Relaxed crystal structures

NiI2 (P-3m1), relaxed in r2SCAN+rVV10:
{"group": "P-3m1", "cell": {"a": 3.929, "c": 6.566}, "sites": [["Ni", "1a", 0, 0, 0], ["I", "2d", "1/3", "2/3", 0.233]]}

VF2 (P-3m1), relaxed in r2SCAN+rVV10:
{"group": "P-3m1", "cell": {"a": 3.234, "c": 3.985}, "sites": [["V", "1a", 0, 0, 0], ["F", "2d", "1/3", "2/3", 0.2338]]}
